Relaxed surfaces of Lu6Pt7Cu (R-3)

Miller indices refer to the conventional cell with roughly a = 12.8 Å, c = 5.5 Å. A slab's termination, or an adsorbate's site, needn't be the most stable one. Unless it was free, the lattice is the bulk crystal's, which may come from another functional.

A (11-20) slab (4 Cu, 24 Lu and 28 Pt atoms), relaxed in r2SCAN with the first 20 atoms held:
56
Lattice="5.6025 0 0 -1.8675 14.877 0 0 0 28.1239" pbc="T T F"
Pt 5.348 1.338 12.019
Pt 1.613 8.777 12.019
Lu 2.478 1.8 12.397
Lu 4.345 9.238 12.397
Pt -0.255 6.679 13.021
Pt 1.613 14.118 13.021
Lu 2.478 6.121 13.232
Lu -1.257 13.56 13.232
Cu 0.934 3.719 14.062
Pt 3.735 3.719 14.062
Pt 0 11.158 14.062
Cu 2.801 11.158 14.062
Lu 4.992 1.317 14.892
Lu 1.257 8.756 14.892
Pt 2.122 0.759 15.103
Pt 3.99 8.198 15.103
Lu -0.61 5.639 15.727
Lu 1.257 13.077 15.727
Pt 2.122 6.1 16.105
Pt -1.613 13.539 16.105
Pt 3.606 14.775 7.827
Cu 2.784 0.111 8.101
Lu -0.635 12.492 8.496
Lu 3.019 4.861 8.621
Pt 2.084 11.978 8.792
Pt 0.167 4.584 8.853
Lu 0.897 1.934 9.306
Lu 2.991 9.411 9.384
Pt 3.656 2.267 9.686
Pt 0.145 9.846 9.674
Lu 0.5 7.04 10.105
Lu 2.563 14.311 10.239
Pt 3.373 6.847 10.605
Pt -0.19 14.32 10.687
Pt 4.02 11.745 11.019
Pt 2.059 4.279 11.117
Lu 4.904 4.199 11.539
Lu 1.253 11.611 11.564
Lu 2.482 3.266 16.56
Lu -1.169 10.678 16.585
Pt 1.676 10.598 17.007
Pt -0.285 3.132 17.105
Pt 3.925 0.557 17.437
Pt 0.362 8.03 17.519
Lu 1.172 0.566 17.885
Lu 3.235 7.837 18.019
Pt 3.59 5.031 18.45
Pt 0.079 12.61 18.438
Lu 0.744 5.466 18.74
Lu 2.838 12.943 18.818
Pt 1.651 2.899 19.332
Pt 3.568 10.293 19.271
Lu 0.716 10.016 19.503
Lu 4.37 2.385 19.628
Cu 0.951 14.766 20.023
Pt 0.129 0.102 20.297

A (11-20) slab (2 Cu, 12 Lu and 14 Pt atoms), relaxed in r2SCAN with the first 11 atoms held:
28
Lattice="5.6025 0 0 1.8675 7.4385 0 0 0 27.2942" pbc="T T F"
Lu 4.992 4.202 11.567
Pt 5.348 1.338 12.019
Lu 2.478 1.8 12.397
Pt 5.348 6.679 13.021
Lu 2.478 6.121 13.232
Cu 0.934 3.719 14.062
Pt 3.735 3.719 14.062
Lu 4.992 1.317 14.892
Pt 2.122 0.759 15.103
Lu 4.992 5.639 15.727
Pt 2.122 6.1 16.105
Pt 7.425 7.285 7.885
Cu 4.669 7.435 8.132
Lu 3.091 4.927 8.503
Pt 5.811 4.648 8.78
Lu 0.942 1.976 9.296
Pt 3.694 2.257 9.697
Lu 6.32 6.894 10.274
Pt 3.555 6.866 10.656
Pt 2.149 4.303 11.047
Lu 2.507 3.222 16.546
Pt 5.355 3.152 17.041
Pt 4.073 0.554 17.505
Lu 1.345 0.421 18.025
Pt 3.617 5.033 18.409
Lu 6.379 5.471 18.733
Pt 1.646 2.892 19.284
Lu 4.39 2.476 19.512

A (14-50) slab (5 Cu, 30 Lu and 35 Pt atoms), relaxed in r2SCAN:
70
Lattice="5.6025 0 0 1.8675 19.6804 0 0 0 25.5585" pbc="T T F"
Pt 3.254 5.189 7.659
Lu 4.424 11.314 7.79
Lu 6.715 13.98 7.815
Lu 3.167 17.04 7.922
Pt 1.897 19.55 7.935
Cu 4.766 19.456 7.923
Lu 4.398 2.385 7.987
Pt 1.584 3.04 7.988
Lu 2.996 8.082 8.017
Pt 5.701 8.613 8.095
Pt 1.682 11.097 8.146
Pt 5.91 16.742 8.067
Pt 3.9 14.156 8.188
Lu 5.926 5.713 8.253
Lu 1.326 1.192 10.025
Pt 2.139 15.564 10.045
Pt 5.429 12.512 10.077
Pt 3.641 9.993 10.23
Lu 6.251 18.509 10.164
Lu 3.133 4.636 10.314
Pt 1.786 7.145 10.312
Cu 4.656 7.419 10.32
Pt 5.841 3.834 10.378
Lu 6.431 9.772 10.448
Lu 2.598 12.737 10.519
Lu 4.987 15.361 10.535
Pt 3.505 18.063 10.619
Pt 4.038 1.642 10.679
Pt 2.183 2.992 12.402
Lu 6.112 5.758 12.462
Lu 3.071 8.249 12.611
Pt 7.277 19.513 12.571
Lu 2.433 16.572 12.744
Pt 2.191 10.945 12.769
Lu 5.037 11.543 12.815
Pt 3.735 14.057 12.779
Cu 6.536 14.057 12.779
Pt 5.279 17.17 12.789
Lu 2.531 0.185 12.947
Pt 5.795 8.602 12.988
Lu 5.093 2.677 13.096
Pt 3.419 5.443 13.156
Pt 1.565 6.792 14.879
Pt 3.965 10.052 14.94
Lu 2.483 12.754 15.023
Lu 4.872 15.378 15.039
Lu 6.641 18.342 15.111
Cu 0.947 1.015 15.239
Pt 3.816 1.29 15.246
Lu 2.47 3.799 15.245
Pt 5.364 4.601 15.18
Pt 3.829 18.121 15.328
Lu 1.219 9.606 15.395
Lu 4.276 7.243 15.533
Pt 5.331 12.551 15.513
Pt 2.041 15.603 15.482
Lu 5.279 2.721 17.305
Pt 3.57 13.959 17.37
Pt 5.788 17.018 17.413
Lu 2.606 0.352 17.541
Pt 1.56 11.373 17.492
Pt 7.372 19.502 17.463
Pt 4.018 5.394 17.57
Lu 1.205 6.049 17.572
Pt 5.573 8.565 17.624
Cu 2.704 8.659 17.636
Lu 4.303 11.075 17.637
Lu 6.357 14.135 17.743
Lu 3.046 16.801 17.769
Pt 2.348 3.245 17.899

A (10-10) slab (3 Cu, 18 Lu and 21 Pt atoms), relaxed in r2SCAN with the first 16 atoms held:
42
Lattice="5.6025 0 0 0 12.8839 0 0 0 26.278" pbc="T T F"
Lu 4.992 1.665 11.219
Lu 0.61 4.777 11.339
Pt 3.48 4.399 11.801
Lu 3.125 7.272 11.822
Pt 0.255 7.483 12.38
Pt 2.122 9.8 12.56
Lu 4.992 10.389 12.656
Cu 0.934 0 13.139
Pt 3.735 0 13.139
Lu 2.478 2.495 13.622
Pt 5.348 3.084 13.718
Pt 1.613 5.401 13.898
Lu 4.345 5.612 14.456
Pt 3.99 8.485 14.477
Lu 1.257 8.107 14.939
Lu 2.478 11.218 15.059
Lu 4.225 11.182 7.836
Pt 1.489 11.065 8.18
Lu 1.018 0.91 8.273
Pt 3.804 0.969 8.701
Pt 0.261 3.498 8.954
Lu 3.149 3.938 8.963
Pt 1.884 6.385 9.503
Cu 4.696 6.446 9.522
Lu 0.774 8.918 9.867
Pt 3.62 9.471 9.995
Pt 5.299 11.877 10.273
Lu 2.468 12.027 10.747
Pt 2.126 2.072 10.763
Lu 5.002 0.857 15.531
Pt 5.344 10.812 15.515
Pt 2.171 1.007 16.005
Pt 3.85 3.413 16.283
Lu 1.094 3.966 16.411
Cu 2.774 6.438 16.756
Pt 5.586 6.499 16.775
Lu 4.321 8.946 17.315
Pt 1.606 9.386 17.324
Pt 3.666 11.915 17.577
Lu 0.85 11.974 18.005
Pt 0.378 1.819 18.098
Lu 3.245 1.702 18.442

A (3-2-12) slab (5 Cu, 30 Lu and 35 Pt atoms), relaxed in r2SCAN:
70
Lattice="8.3236 0 0 2.514 13.8225 0 0 0 25.3586" pbc="T T F"
Lu 5.601 0.59 7.85
Pt 2.786 1.946 7.867
Pt 5.325 3.354 7.906
Lu 2.352 10.921 7.906
Lu 8.422 2.86 8.038
Lu 3.012 5.128 7.997
Lu 7.797 8.7 7.952
Pt 8.651 5.833 8.063
Pt 2.325 7.959 8.094
Pt 8.32 0.022 8.291
Cu 5.05 7.341 8.294
Pt 5.257 10.061 8.295
Pt 7.876 11.646 8.378
Lu 5.138 12.94 8.491
Lu 6.558 5.08 9.761
Pt 6.657 1.927 10.095
Pt 9.341 9.767 10.107
Cu 1.335 1.229 10.203
Lu 3.852 2.695 10.212
Pt 1.317 4.043 10.25
Lu 3.87 8.665 10.258
Pt 6.76 7.933 10.388
Pt 3.619 11.433 10.362
Pt 3.862 5.754 10.543
Lu 9.417 6.897 10.543
Pt 6.863 13.713 10.502
Lu 9.564 12.949 10.556
Lu 6.708 10.738 10.732
Pt 5.566 3.906 12.126
Lu 8.163 2.483 12.336
Pt 8.064 5.272 12.438
Lu 4.783 12.882 12.462
Pt 2.514 1.814 12.679
Lu 5.59 6.921 12.706
Pt 2.792 7.569 12.7
Cu 7.933 8.725 12.679
Pt 4.75 9.881 12.659
Lu 1.952 10.529 12.652
Lu 2.759 4.568 12.897
Pt 7.802 12.178 12.92
Lu 5.189 1.144 13.023
Pt 10.3 13.544 13.232
Lu 9.158 6.712 14.627
Lu 6.302 4.501 14.803
Lu 6.449 10.553 14.815
Pt 3.679 11.696 14.816
Pt 9.002 3.737 14.856
Pt 3.923 6.017 14.996
Pt 9.106 9.517 14.97
Lu 1.176 0.933 15.147
Lu 3.672 8.784 15.1
Pt 6.225 13.406 15.109
Cu 3.693 2.398 15.155
Pt 6.694 1.7 15.264
Pt 6.524 7.682 15.251
Lu 9.308 12.37 15.598
Lu 2.404 4.509 16.868
Pt 7.989 5.803 16.98
Pt 5.032 3.605 17.068
Pt 2.285 7.389 17.063
Cu 2.492 10.109 17.064
Lu 4.929 0.767 17.32
Pt 5.217 9.491 17.264
Pt 7.215 11.617 17.295
Lu 8.069 8.75 17.406
Lu 4.53 12.321 17.362
Pt 8.026 0.273 17.453
Pt 2.242 1.681 17.491
Lu 7.75 3.037 17.509
Lu 5.19 6.529 17.453

A (4-3-11) slab (4 Cu, 24 Lu and 28 Pt atoms), relaxed in r2SCAN with the first 24 atoms held:
56
Lattice="8.3236 0 0 -0.8662 11.9067 0 0 0 25.5098" pbc="T T F"
Pt 0.274 1.041 10.783
Lu 5.313 6.056 10.791
Lu 1.781 7.919 11.003
Pt 4.162 3.485 11.118
Lu 5.677 10.959 11.232
Lu 3.011 0.915 11.444
Pt -0.274 5.93 11.453
Lu 6.873 2.998 11.791
Pt 4.5 8.488 11.907
Pt 0.407 10.358 11.872
Cu 2.905 5.591 12.472
Pt 1.31 2.694 13.038
Pt 5.403 0.823 13.072
Lu 7.26 8.183 13.154
Pt 6.083 5.252 13.491
Lu 2.799 10.267 13.5
Lu 0.133 0.223 13.712
Pt 1.648 7.696 13.827
Lu 4.029 3.263 13.941
Lu 0.497 5.125 14.153
Pt 5.536 10.141 14.162
Lu 4.359 7.209 14.499
Pt 2.852 0.792 14.615
Pt 7.083 2.662 14.581
Pt 1.4 4.113 7.775
Lu 3.087 11.582 7.867
Pt 5.523 6.221 7.998
Lu 7.909 1.972 8.192
Pt 1.986 8.881 8.212
Lu 4.159 3.779 8.291
Lu -0.014 6.588 8.455
Pt 5.707 11.446 8.57
Pt 2.325 1.576 8.78
Lu 4.747 8.713 8.794
Pt 2.851 6.299 8.969
Lu 0.091 10.669 9.096
Pt 6.939 4.218 9.256
Cu 5.336 1.571 9.671
Pt 7.108 8.44 10.326
Lu 1.47 4.03 10.437
Pt 2.988 10.416 10.404
Cu 0.437 9.67 15.32
Pt 7.25 7.037 15.697
Lu 5.612 0.404 15.79
Pt 2.934 4.957 15.921
Lu 1.276 2.557 16.094
Pt 3.437 9.627 16.183
Pt -0.83 11.821 16.448
Lu 5.78 4.688 16.455
Lu 1.624 7.379 16.675
Pt 4.024 2.354 16.776
Lu 6.234 9.277 16.761
Pt 0.182 4.86 16.957
Lu 1.793 11.517 17.124
Cu 7.118 2.226 17.246
Pt 4.404 7.135 17.165

A (41-50) slab (5 Cu, 30 Lu and 35 Pt atoms), relaxed in r2SCAN with the first 32 atoms held:
70
Lattice="5.6025 0 0 -1.8675 19.6804 0 0 0 29.1434" pbc="T T F"
Lu 0.61 7.982 11.865
Pt 3.48 8.542 12.071
Pt 0.255 15.356 12.203
Lu 3.125 15.916 12.409
Lu 0.61 3.625 12.49
Pt -0.255 10.783 12.686
Pt 3.48 3.167 12.872
Lu 2.478 10.885 13.274
Lu 3.125 5.984 13.435
Cu -0.934 18.275 13.354
Pt 1.867 18.275 13.354
Pt 2.122 13.702 13.837
Pt 0.255 6.086 14.023
Lu -0.61 13.244 14.219
Lu 2.478 0.953 14.3
Pt 5.348 1.513 14.505
Pt 2.122 8.327 14.638
Lu -0.61 8.887 14.844
Lu 0.61 16.277 14.924
Pt 1.613 3.755 15.121
Pt 3.48 15.818 15.306
Lu 4.345 3.856 15.708
Cu 0.934 11.246 15.789
Pt 3.735 11.246 15.789
Lu 3.125 18.635 15.87
Pt 3.99 6.674 16.272
Pt 0.255 18.737 16.458
Lu 1.257 6.215 16.654
Lu 2.478 13.605 16.734
Pt -0.255 14.165 16.94
Pt 3.99 1.298 17.073
Lu 1.257 1.858 17.279
Lu 2.357 17.66 7.891
Pt -0.408 17.735 8.223
Lu 0.773 0.761 8.83
Pt 3.6 0.386 9.198
Lu -1.034 15.257 9.476
Pt 0.425 3.458 9.8
Pt 1.775 15.659 9.768
Lu 3.282 3.293 9.977
Lu 4.285 10.661 10.199
Pt 3.377 17.974 10.449
Pt 1.572 10.304 10.557
Lu 0.529 18.035 10.89
Pt 1.906 5.612 10.965
Cu 4.707 5.62 10.957
Lu 1.294 13.044 10.967
Pt 1.942 1.241 11.381
Pt 4.042 13.166 11.456
Lu 4.826 0.693 11.835
Lu 2.655 9.157 17.312
Pt 1.687 16.337 17.629
Pt -0.072 8.622 17.756
Lu -1.146 16.561 18.01
Pt -0.032 4.237 18.18
Cu 2.78 4.229 18.196
Lu -0.55 11.537 18.262
Pt -1.608 19.243 18.595
Pt 2.215 11.553 18.692
Lu 1.295 18.805 19.056
Lu 4.203 6.575 19.169
Pt 1.459 6.388 19.342
Pt 3.617 14.05 19.364
Lu 0.83 14.318 19.763
Pt 3.908 9.512 19.954
Cu 2.762 16.462 20.233
Lu 1.138 9.087 20.288
Pt -0.043 16.807 20.421
Pt 0.384 11.732 20.934
Lu 3.233 11.991 21.214

A (21-30) slab (8 Cu, 48 Lu and 56 Pt atoms), relaxed in r2SCAN with the first 58 atoms held:
112
Lattice="5.6025 0 0 0 34.0875 0 0 0 29.5717" pbc="T T F"
Pt 1.867 4.87 11.974
Cu 4.669 4.87 11.974
Pt 1.613 9.464 12.15
Pt 1.613 14.899 12.125
Lu 4.992 29.453 12.107
Lu 4.992 33.855 12.111
Lu 4.345 24.351 12.245
Pt 2.122 19.493 12.3
Lu 1.257 12.172 13.11
Pt 3.48 17.029 13.054
Lu 0.61 2.668 13.243
Lu 0.61 7.069 13.247
Pt 3.99 21.624 13.23
Pt 3.99 27.058 13.205
Cu 0.934 31.653 13.38
Pt 3.735 31.653 13.38
Pt 3.48 7.594 13.531
Lu 1.257 22.149 13.513
Lu 1.257 26.55 13.517
Pt 3.48 2.16 13.556
Pt 3.99 12.189 13.706
Lu 0.61 17.046 13.65
Lu 3.125 4.867 14.516
Pt 5.348 9.725 14.46
Pt 0.255 14.319 14.635
Pt 0.255 19.754 14.61
Lu 2.478 29.451 14.649
Lu 2.478 33.852 14.653
Pt 0 24.348 14.786
Cu 2.801 24.348 14.786
Pt 5.348 0.29 14.936
Lu 3.125 14.844 14.919
Lu 3.125 19.246 14.923
Pt 5.348 28.943 14.961
Pt 0.255 4.884 15.112
Lu 2.478 9.742 15.056
Pt 1.613 2.42 15.865
Lu 4.992 31.65 15.921
Pt 2.122 7.015 16.041
Pt 2.122 12.449 16.016
Lu 4.345 22.146 16.054
Lu 4.345 26.548 16.058
Pt 1.867 17.044 16.192
Cu 4.669 17.044 16.192
Lu 4.992 7.54 16.325
Lu 4.992 11.941 16.329
Pt 1.613 27.073 16.342
Pt 1.613 21.638 16.367
Lu 4.345 2.437 16.462
Pt 2.122 31.667 16.518
Lu 1.257 24.346 17.327
Pt 3.48 29.203 17.271
Pt 3.99 5.145 17.422
Pt 3.99 33.798 17.447
Lu 0.61 14.842 17.46
Lu 0.61 19.243 17.464
Cu 0.934 9.739 17.597
Pt 3.735 9.739 17.597
Lu 4.257 31.726 7.849
Pt 1.887 26.729 8.109
Pt 1.511 31.885 8.159
Cu 4.633 26.984 8.322
Lu 1.012 29.174 8.99
Lu 0.584 24.518 9.121
Lu 0.844 0.35 9.178
Pt 3.804 19.489 9.394
Pt 3.47 24.356 9.416
Pt 3.838 29.399 9.404
Pt 3.682 33.997 9.476
Cu 0.975 19.751 9.581
Lu 2.829 21.792 10.446
Pt 5.305 31.706 10.38
Lu 2.483 17.321 10.457
Lu 2.964 26.808 10.538
Pt 0.451 2.864 10.555
Lu 3.311 2.688 10.69
Pt 5.588 12.102 10.742
Cu 2.733 12.123 10.784
Pt 0.069 22.098 10.772
Pt 0.154 26.879 10.812
Lu 2.468 31.77 10.839
Pt 5.374 16.834 10.877
Pt 1.57 24.381 11.718
Pt 2.065 0.448 11.776
Lu 4.411 14.333 11.823
Lu 4.95 19.431 11.807
Pt 2.107 29.102 11.831
Lu 4.34 9.953 11.873
Lu 1.196 0.207 17.645
Lu 1.287 4.685 17.595
Pt 3.485 14.279 17.766
Pt 3.482 19.789 17.762
Pt 4.015 24.356 17.819
Lu 0.583 29.194 17.891
Lu 3.128 17.014 18.706
Pt 0.29 31.864 18.703
Lu 2.506 11.903 18.841
Pt 5.28 21.885 18.777
Pt 0.142 26.481 18.807
Pt 5.39 12.363 19.004
Lu 2.99 26.98 19.032
Lu 3.174 31.445 18.996
Pt 0.283 17.024 19.213
Lu 2.408 21.873 19.314
Pt 1.756 14.601 20.058
Pt 2.118 24.551 20.067
Pt 2.004 19.142 20.193
Lu 4.975 24.171 20.369
Lu 4.54 14.551 20.505
Lu 4.839 19.618 20.468
Pt 4.084 17.122 21.463
Lu 1.351 16.839 21.736

A (3-1-21) slab (8 Cu, 48 Lu and 56 Pt atoms), relaxed in r2SCAN with the first 42 atoms held:
112
Lattice="10.5419 0 0 2.6021 15.1164 0 0 0 28.7174" pbc="T T F"
Lu 11.039 6.911 11.946
Lu 12.34 14.469 11.946
Pt 0.735 1.819 12.237
Lu 3.025 3.824 12.206
Pt 2.036 9.377 12.237
Lu 4.327 11.382 12.206
Pt 5.271 5.491 12.674
Pt 6.572 13.049 12.674
Pt 8.506 1.604 13.111
Lu 7.516 7.157 13.142
Pt 9.807 9.162 13.111
Lu 8.817 14.716 13.142
Lu 10.045 4.07 13.402
Lu 11.346 11.628 13.402
Lu 2.738 0.344 13.514
Lu 4.039 7.902 13.514
Pt 4.734 2.271 14.014
Pt 2.039 5.876 14.036
Pt 6.035 9.83 14.014
Pt 3.341 13.434 14.036
Cu 7.256 4.457 14.359
Cu 8.557 12.015 14.359
Pt 1.93 3.038 14.681
Pt 9.778 6.642 14.704
Pt 3.231 10.596 14.681
Pt 11.079 14.2 14.704
Lu 10.472 1.011 15.203
Lu 11.773 8.569 15.203
Lu 4.467 4.843 15.315
Lu 5.768 12.402 15.315
Lu 6.995 1.756 15.575
Pt 6.005 7.309 15.606
Lu 8.296 9.314 15.575
Pt 7.307 14.867 15.606
Pt 9.241 3.423 16.043
Pt 10.542 10.981 16.043
Lu 0.944 5.09 16.511
Pt 3.235 7.095 16.48
Lu 2.245 12.648 16.511
Pt 4.536 14.653 16.48
Lu 3.473 2.002 16.772
Lu 4.774 9.561 16.772
Pt 12.292 11.047 8.014
Cu 8.633 1.338 8.105
Pt 10.748 3.212 8.149
Pt 5.964 14.934 8.072
Pt 4.429 7.309 8.444
Lu 5.61 1.46 8.527
Lu 2.519 5 8.555
Lu 6.808 9.019 8.635
Lu 3.846 12.814 8.618
Lu 9.614 5.703 8.891
Lu 10.834 13.286 8.862
Pt 7.339 3.615 9.026
Pt 8.491 11.332 9.128
Pt 1.424 7.353 9.436
Pt 13.035 15.067 9.367
Lu 2.138 1.688 9.609
Lu 3.392 9.459 9.659
Pt 4.485 3.612 9.779
Pt 5.728 11.24 9.812
Lu 6.131 6.006 10.02
Lu 7.301 13.692 10.035
Lu 10.588 9.835 10.058
Lu 9.326 2.414 10.396
Pt 7.195 0.333 10.479
Pt 8.496 7.868 10.49
Pt 0.776 4.388 10.712
Pt 12.512 11.914 10.727
Cu 3.479 6.632 10.922
Cu 4.578 14.2 11.041
Pt 4.428 1.134 11.296
Pt 5.706 8.656 11.263
Pt 8.481 5.115 11.372
Pt 9.738 12.685 11.376
Lu 6.468 3.017 11.838
Lu 7.779 10.556 11.82
Lu 8.033 5.916 16.897
Lu 9.345 13.455 16.88
Pt 6.075 3.787 17.341
Pt 7.332 11.356 17.345
Pt 8.783 0.221 17.421
Pt 10.106 7.816 17.454
Cu 0.693 2.272 17.676
Cu 1.792 9.839 17.796
Pt 3.301 4.558 17.99
Pt 4.495 12.084 18.005
Pt 6.016 1.023 18.238
Pt 7.317 8.604 18.227
Lu 6.486 14.058 18.322
Lu 8.512 2.78 18.682
Lu 5.225 6.637 18.659
Lu 9.682 10.466 18.697
Pt 10.085 5.232 18.906
Pt 11.328 12.859 18.938
Lu 1.879 7.012 19.059
Lu 3.133 14.784 19.108
Pt 3.847 9.118 19.282
Pt 2.778 1.405 19.35
Pt 7.322 5.139 19.59
Pt 8.474 12.856 19.691
Lu 6.199 10.768 19.826
Lu 4.979 3.186 19.855
Lu 1.425 3.658 20.1
Lu 9.005 7.453 20.082
Lu 2.752 11.472 20.163
Lu 10.202 15.012 20.191
Pt 11.384 9.162 20.274
Cu 4.578 0.017 20.613
Pt 9.849 1.538 20.645
Pt 5.065 13.259 20.568
Pt 3.521 5.425 20.703

A (01-12) slab (4 Cu, 24 Lu and 28 Pt atoms), relaxed in r2SCAN with the first 24 atoms held:
56
Lattice="7.6693 0 0 0 12.8839 0 0 0 25.535" pbc="T T F"
Pt 4.388 10.841 10.91
Lu 0.985 4.777 11.089
Lu 4.282 0.83 11.249
Pt 7.558 7.483 11.181
Pt 6.137 3.084 11.349
Lu 2.378 8.937 11.439
Pt 3.321 3.358 12.042
Lu 7.079 10.389 11.952
Lu 5.176 5.612 12.141
Pt 1.899 11.843 12.21
Lu 0.804 1.665 12.302
Pt 5.069 8.485 12.481
Pt 6.305 0 13.054
Cu 2.47 6.442 13.054
Pt 7.541 4.399 13.627
Lu 4.137 11.218 13.806
Pt 3.041 1.041 13.897
Lu 7.434 7.272 13.966
Pt 1.62 9.526 14.066
Lu 5.531 2.495 14.156
Lu 2.563 3.947 14.669
Pt 6.474 9.8 14.759
Pt 5.052 5.401 14.927
Lu 0.659 12.054 14.858
Cu 3.479 6.613 8.007
Pt 7.402 12.786 8.046
Pt 1.528 4.669 8.39
Lu 5.255 11.22 8.372
Pt 4.698 1.098 8.629
Lu 0.876 7.327 8.574
Pt 3 9.329 8.695
Lu 7.247 2.54 8.832
Pt 7.608 9.889 9.227
Lu 4.058 3.937 9.282
Pt 6.451 5.41 9.408
Lu 1.96 11.986 9.408
Pt 2.121 1.965 9.718
Lu 5.295 8.11 9.676
Pt 3.086 6.439 10.5
Cu 6.855 12.834 10.477
Lu 4.012 8.136 15.037
Pt 0.575 1.998 15.168
Cu 5.515 0.031 15.561
Pt 1.84 6.451 15.6
Pt 2.97 10.925 16.364
Lu 7.324 4.791 16.499
Lu 3.012 0.865 16.684
Pt 6.2 7.49 16.679
Pt 4.829 3.122 16.805
Lu 1.025 8.871 16.843
Lu 5.617 10.564 17.218
Pt 1.929 3.359 17.349
Lu 7.029 1.419 17.483
Lu 3.78 5.704 17.471
Pt 0.524 11.767 17.551
Pt 3.714 8.49 17.712
